Relaxed structures: I4/mmm Pt2Si(112) on P6/mmm YB2(11-20)

3 cells of Pt2Si(112) on 3 of YB2(11-20), with [1-31] along [1-101]; the film is strained by −0.1% and −2.9% in the plane and +1.6% along its normal. The learned potential PET-MAD placed the film on the substrate, for up to three pairs of terminations. DFT then relaxed up to 6 Å on each side of the interface, with the rest of the substrate held and the rest of the film rigid, and the same atoms of each slab alone.

The interface (42 B, 36 Pt, 18 Si and 21 Y atoms), relaxed in r2SCAN+rVV10:
117
Lattice="3.86 5.7085 0 -7.72 5.7085 0 0 0 35.84" pbc="T T F"
Y -7.715 5.709 6.759
Y -3.855 5.709 6.759
Y 0.005 5.709 6.759
B -1.93 2.02 7.194
B -1.929 3.691 7.193
B 1.931 3.691 7.193
B -5.79 7.729 7.194
B -1.93 7.729 7.194
B -1.929 9.4 7.193
Y -3.859 2.855 8.634
Y 0.001 2.855 8.634
B -5.792 4.794 8.554
B -1.932 4.794 8.554
B 1.928 4.794 8.554
B -5.79 6.621 8.55
B -1.93 6.621 8.55
B 1.93 6.621 8.55
Y -3.859 8.563 8.634
Y 0.001 0.001 10.213
Y -3.859 5.709 10.213
Y 0.001 5.709 10.213
B -1.93 1.908 10.283
B -1.931 3.801 10.282
B 1.929 3.801 10.282
B -5.79 7.617 10.283
B -1.93 7.617 10.283
B -1.931 9.509 10.282
Y -3.86 2.854 11.897
Y 0 2.854 11.897
B -5.79 4.757 11.897
B -1.93 4.757 11.897
B 1.93 4.757 11.897
B -5.79 6.66 11.897
B -1.93 6.66 11.897
B 1.93 6.66 11.897
Y -3.86 8.563 11.897
B -1.938 1.898 13.504
B -1.945 3.817 13.519
B 1.939 3.811 13.504
B -5.774 7.6 13.518
Y -3.86 5.708 13.59
Y -0.011 5.723 13.557
B -1.932 7.632 13.557
B -1.928 9.492 13.558
Y -3.848 11.403 13.557
Y 0.001 2.854 15.037
B 1.922 4.757 15.142
B 1.94 6.66 15.142
Y -3.844 2.87 15.229
B -5.784 4.769 15.247
B -1.914 4.788 15.214
B -5.805 6.629 15.214
B -1.935 6.648 15.246
Y -3.876 8.546 15.226
B -1.81 1.967 16.576
B 1.812 3.741 16.578
B -1.777 3.742 16.652
B -5.939 7.675 16.654
B -1.949 7.672 16.792
B -1.912 9.45 16.794
Y 3.784 5.667 16.945
Y 0.078 5.752 16.948
Y -3.861 5.706 17.045
Si 0.006 2.857 17.883
Pt -3.572 8.452 18.271
Pt -0.299 8.675 18.29
Pt -1.821 1.447 18.684
Pt 1.83 4.27 18.685
Pt -1.785 4.385 18.809
Pt -5.934 7.027 18.813
Si -5.951 4.55 18.892
Si -1.781 6.864 18.888
Si -3.292 3.748 20.709
Si 1.93 5.71 20.746
Pt -0.057 7.094 20.732
Si -4.443 7.666 20.721
Pt -3.807 10.021 20.738
Pt -5.132 5.285 20.962
Pt -2.596 6.132 20.959
Pt -1.342 2.442 21.089
Pt 1.328 3.272 21.084
Pt -4.485 3.339 22.903
Pt 0.649 5.272 22.897
Pt 3.202 6.157 22.898
Si -1.254 6.704 22.898
Pt -3.243 8.089 22.903
Si -2.612 10.436 22.903
Si -0.004 2.863 22.997
Pt -1.946 4.332 22.995
Pt -5.785 7.102 22.994
Pt -1.285 2.388 24.974
Pt 1.268 3.354 24.978
Si -3.224 3.821 24.987
Pt -5.165 5.257 24.978
Si 1.922 5.723 24.987
Pt -2.571 6.193 24.974
Pt -0.019 7.16 24.978
Si -4.511 7.626 24.987
Pt -3.858 9.999 24.974
Pt -0.675 0.552 27.001
Pt -4.524 3.386 27.001
Pt -1.962 4.357 27.001
Pt 0.622 5.289 27.001
Pt -5.811 7.192 27.001
Pt -3.248 8.163 27.001
Si -0.024 2.916 27.07
Si -6.457 4.819 27.07
Si -1.31 6.722 27.07
Pt -1.334 2.452 29.006
Pt 1.261 3.439 29.01
Pt -5.173 5.342 29.01
Pt -2.62 6.258 29.006
Pt -0.026 7.245 29.01
Pt -3.907 10.063 29.006
Si -3.252 3.898 29.106
Si 1.895 5.801 29.106
Si -4.539 7.704 29.106

The strained slab of I4/mmm Pt2Si(112) alone (36 Pt and 18 Si atoms), relaxed in r2SCAN+rVV10:
54
Lattice="3.86 5.7085 0 -7.72 5.7085 0 0 0 24" pbc="T T F"
Si 0.007 2.84 6.819
Si -1.279 6.646 6.819
Si -2.566 10.451 6.819
Pt -0.615 0.481 6.96
Pt -1.902 4.287 6.96
Pt 0.627 5.199 6.96
Pt -5.806 7.102 6.96
Pt -3.188 8.093 6.96
Pt -0.66 9.005 6.96
Pt -1.278 2.361 8.948
Si -3.214 3.798 8.892
Si 1.933 5.701 8.892
Pt -2.564 6.167 8.948
Si -4.5 7.604 8.892
Pt -3.851 9.972 8.948
Pt 1.284 3.333 8.951
Pt -5.149 5.236 8.951
Pt -0.002 7.138 8.951
Pt -0.659 0.488 10.979
Si -0.002 2.858 10.957
Pt -4.493 3.325 10.981
Pt -1.945 4.293 10.979
Si -6.436 4.761 10.957
Pt 0.654 5.228 10.981
Si -1.289 6.664 10.957
Pt -5.779 7.131 10.981
Pt -3.232 8.099 10.979
Pt -1.285 2.39 13.016
Pt 1.267 3.356 13.019
Si -3.225 3.823 13.028
Pt -5.166 5.259 13.019
Si 1.922 5.726 13.028
Pt -2.572 6.196 13.016
Pt -0.019 7.162 13.019
Si -4.512 7.629 13.028
Pt -3.859 10.001 13.016
Pt -0.676 0.554 15.043
Pt -4.525 3.389 15.042
Pt -1.962 4.36 15.043
Pt 0.621 5.291 15.042
Pt -5.812 7.194 15.042
Pt -3.249 8.165 15.043
Si -0.025 2.918 15.111
Si -6.458 4.821 15.111
Si -1.311 6.724 15.111
Pt -1.334 2.454 17.047
Pt -2.621 6.26 17.047
Pt -3.908 10.066 17.047
Pt 1.26 3.441 17.051
Si -3.253 3.901 17.147
Pt -5.174 5.344 17.051
Si 1.894 5.803 17.147
Pt -0.027 7.247 17.051
Si -4.539 7.706 17.147
